Relaxed structures: P63/mmc La(0001) on P6/mmm NdGa2(0001)

9 cells of La(0001) on 7 of NdGa2(0001), with [2-1-10] along [5-4-10]; the film is strained by −0.5% and −0.5% in the plane and +0.7% along its normal. The learned potential PET-MAD placed the film on the substrate, for up to three pairs of terminations. DFT then relaxed up to 6 Å on each side of the interface, with the rest of the substrate held and the rest of the film rigid, and the same atoms of each slab alone.

The interface (Ga42La36Nd21), relaxed in r2SCAN+rVV10:
99
Lattice="-2.116 10.9951 0 -8.464 -7.33 0 0 0 35.84" pbc="T T F"
Nd -8.462 -7.329 6.817
Nd -6.346 -3.664 6.817
Nd -8.462 0.001 6.817
Nd -4.23 0.001 6.817
Nd -6.346 3.666 6.817
Nd -2.114 3.666 6.817
Nd -4.23 7.331 6.817
Ga -8.46 -4.89 8.796
Ga -8.46 -2.446 8.771
Ga -4.229 -2.446 8.771
Ga -6.344 -1.225 8.796
Ga -2.112 -1.225 8.796
Ga -6.345 1.219 8.771
Ga -2.113 1.219 8.771
Ga -8.46 2.44 8.796
Ga -4.228 2.44 8.796
Ga -8.46 4.884 8.771
Ga -4.229 4.884 8.771
Ga -6.344 6.105 8.796
Ga -2.112 6.105 8.796
Ga -2.112 8.549 8.771
Nd -6.34 -3.665 11.119
Nd -8.456 0 11.119
Nd -4.223 0 11.119
Nd -10.572 3.665 11.119
Nd -6.34 3.665 11.119
Nd -2.107 3.665 11.119
Nd -4.223 7.33 11.119
Ga -8.464 -4.887 13.336
Ga -8.464 -2.443 13.336
Ga -4.232 -2.443 13.336
Ga -6.348 -1.222 13.336
Ga -2.116 -1.222 13.336
Ga -6.348 1.222 13.336
Ga -2.116 1.222 13.336
Ga -8.464 2.443 13.336
Ga -4.232 2.443 13.336
Ga -8.464 4.887 13.336
Ga -4.232 4.887 13.336
Ga -6.348 6.108 13.336
Ga -2.116 6.108 13.336
Ga -2.116 8.552 13.336
Nd -6.356 -3.665 15.447
Nd -4.224 -0.008 15.449
Nd -6.355 3.668 15.443
Nd -2.111 3.651 15.446
Nd -4.22 7.342 15.442
Nd -8.459 0.003 15.451
Nd -0.007 0.001 15.495
Ga -8.476 -4.91 17.387
Ga -2.092 -1.228 17.409
Ga -8.471 2.467 17.354
Ga -6.347 -1.216 17.522
Ga -4.221 2.407 17.48
Ga -4.23 4.885 17.497
Ga -6.383 6.112 17.47
Ga -2.088 6.134 17.483
Ga -4.183 -2.412 17.64
Ga -8.458 -2.512 17.654
Ga -6.409 1.256 17.676
Ga -2.087 1.176 17.967
Ga -8.517 4.878 17.962
Ga -2.088 8.601 17.96
La -6.112 3.813 19.742
La -2.336 3.796 19.734
La -4.239 7.089 19.722
La -6.049 -3.492 19.785
La -8.454 -0.359 19.797
La -4.514 0.136 19.785
La -8.431 -5.294 20.589
La -1.748 -0.967 20.617
La -8.814 2.596 20.555
La -6.31 -1.251 23.138
La -3.287 1.34 23.121
La -1.613 7.459 23.105
La -9.091 -3.407 23.218
La -3.054 -2.584 23.241
La -6.8 2.26 23.22
La -4.188 4.873 23.157
La -7.737 5.848 23.151
La -10.546 3.649 23.383
La -7.68 -5.303 26.187
La -4.859 -2.859 26.187
La -8.386 -1.638 26.187
La -2.038 -0.416 26.187
La -5.564 0.806 26.187
La -9.091 2.027 26.187
La -2.743 3.249 26.187
La -6.27 4.471 26.187
La -3.448 6.914 26.187
La -6.996 -3.27 28.961
La -4.175 -0.826 28.961
La -7.702 0.395 28.961
La -1.354 1.617 28.961
La -4.88 2.839 28.961
La -8.407 4.06 28.961
La -2.059 5.282 28.961
La -5.586 6.504 28.961
La -2.764 8.947 28.961

The strained slab of P63/mmc La(0001) alone (La36), relaxed in r2SCAN+rVV10:
36
Lattice="-2.116 10.9951 0 -8.464 -7.33 0 0 0 22.4" pbc="T T F"
La -7.658 -5.304 6.855
La -4.822 -2.87 6.861
La -8.358 -1.64 6.855
La -2.017 -0.432 6.851
La -5.54 0.786 6.859
La -9.05 2.016 6.856
La -2.701 3.246 6.856
La -6.249 4.466 6.855
La -3.425 6.903 6.852
La -9.063 -3.723 9.674
La -6.247 -1.286 9.711
La -9.771 -0.062 9.667
La -3.422 1.158 9.662
La -6.945 2.379 9.671
La -10.479 3.599 9.702
La -4.133 4.823 9.712
La -7.66 6.046 9.672
La -4.835 8.49 9.674
La -7.622 -5.356 12.776
La -4.8 -2.912 12.776
La -8.327 -1.691 12.776
La -1.979 -0.469 12.776
La -5.506 0.753 12.776
La -9.032 1.974 12.776
La -2.684 3.196 12.776
La -6.211 4.418 12.776
La -3.39 6.861 12.776
La -6.938 -3.323 15.55
La -4.117 -0.879 15.55
La -7.643 0.342 15.55
La -1.295 1.564 15.55
La -4.822 2.786 15.55
La -8.348 4.007 15.55
La -2.001 5.229 15.55
La -5.527 6.451 15.55
La -2.706 8.894 15.55

The interface (Ga42La36Nd21), relaxed in r2SCAN+rVV10:
99
Lattice="-2.116 10.9951 0 -8.464 -7.33 0 0 0 35.84" pbc="T T F"
Ga -8.462 -4.897 6.761
Ga -8.461 -2.453 6.761
Ga -4.229 -2.453 6.761
Ga -6.346 -1.232 6.761
Ga -2.114 -1.232 6.761
Ga -6.345 1.212 6.761
Ga -2.113 1.212 6.761
Ga -8.462 2.433 6.761
Ga -4.23 2.433 6.761
Ga -8.461 4.877 6.761
Ga -4.229 4.877 6.761
Ga -6.346 6.098 6.761
Ga -2.114 6.098 6.761
Ga -2.113 8.542 6.761
Nd -6.341 -3.667 8.709
Nd -8.457 -0.002 8.709
Nd -4.225 -0.002 8.709
Nd -10.573 3.663 8.709
Nd -6.341 3.663 8.709
Nd -2.109 3.663 8.709
Nd -4.225 7.328 8.709
Ga -8.464 -4.887 10.936
Ga -8.464 -2.443 10.936
Ga -4.232 -2.443 10.936
Ga -6.348 -1.222 10.936
Ga -2.116 -1.222 10.936
Ga -6.348 1.222 10.936
Ga -2.116 1.222 10.936
Ga -8.464 2.443 10.936
Ga -4.232 2.443 10.936
Ga -8.464 4.887 10.936
Ga -4.232 4.887 10.936
Ga -6.348 6.108 10.936
Ga -2.116 6.108 10.936
Ga -2.116 8.552 10.936
Nd -6.345 -3.665 13.008
Nd -8.462 -0.001 13.009
Nd -4.238 -0.007 13.017
Nd -0.009 -0.005 13.016
Nd -6.352 3.667 13.017
Nd -2.115 3.666 13.01
Nd -4.233 7.323 13.015
Ga -4.229 2.45 15.149
Ga -8.468 -4.891 15.17
Ga -4.234 -2.452 15.155
Ga -8.459 -2.436 15.161
Ga -6.339 -1.221 15.218
Ga -2.12 -1.234 15.213
Ga -6.343 1.233 15.204
Ga -2.128 1.216 15.23
Ga -8.466 2.444 15.199
Ga -8.471 4.877 15.152
Ga -4.224 4.887 15.204
Ga -6.349 6.101 15.221
Ga -2.103 6.117 15.204
Ga -2.114 8.553 15.165
Nd -6.379 -3.708 17.198
Nd -8.429 0.02 17.249
Nd -0.014 -0.003 17.234
Nd -2.079 3.663 17.224
Nd -4.218 7.326 17.239
Nd -4.247 0.016 17.251
Nd -6.34 3.673 17.251
La -5.8 -1.442 20.206
La -2.433 1.288 20.207
La -3.834 4.72 20.199
La -6.817 6.069 20.241
La -9.594 -0.302 20.348
La -6.037 1.831 20.329
La -4.049 8.914 20.279
La -8.394 -3.925 20.368
La -9.315 3.347 20.354
La -3.532 -0.857 23.111
La -7.065 0.153 23.143
La -4.703 6.492 23.141
La -6.172 -3.492 23.196
La -0.466 1.328 23.157
La -4.051 2.65 23.229
La -7.379 3.934 23.167
La -1.323 4.999 23.187
La -1.959 8.843 23.244
La -8.304 -3.828 26.236
La -5.483 -1.384 26.236
La -9.01 -0.163 26.236
La -2.662 1.059 26.236
La -6.188 2.281 26.236
La -9.715 3.502 26.236
La -3.367 4.724 26.236
La -6.894 5.946 26.236
La -4.072 8.389 26.236
La -6.915 -5.46 29.009
La -4.094 -3.016 29.009
La -7.621 -1.795 29.009
La -1.273 -0.573 29.009
La -4.799 0.649 29.009
La -8.326 1.87 29.009
La -1.978 3.092 29.009
La -5.505 4.314 29.009
La -2.683 6.757 29.009
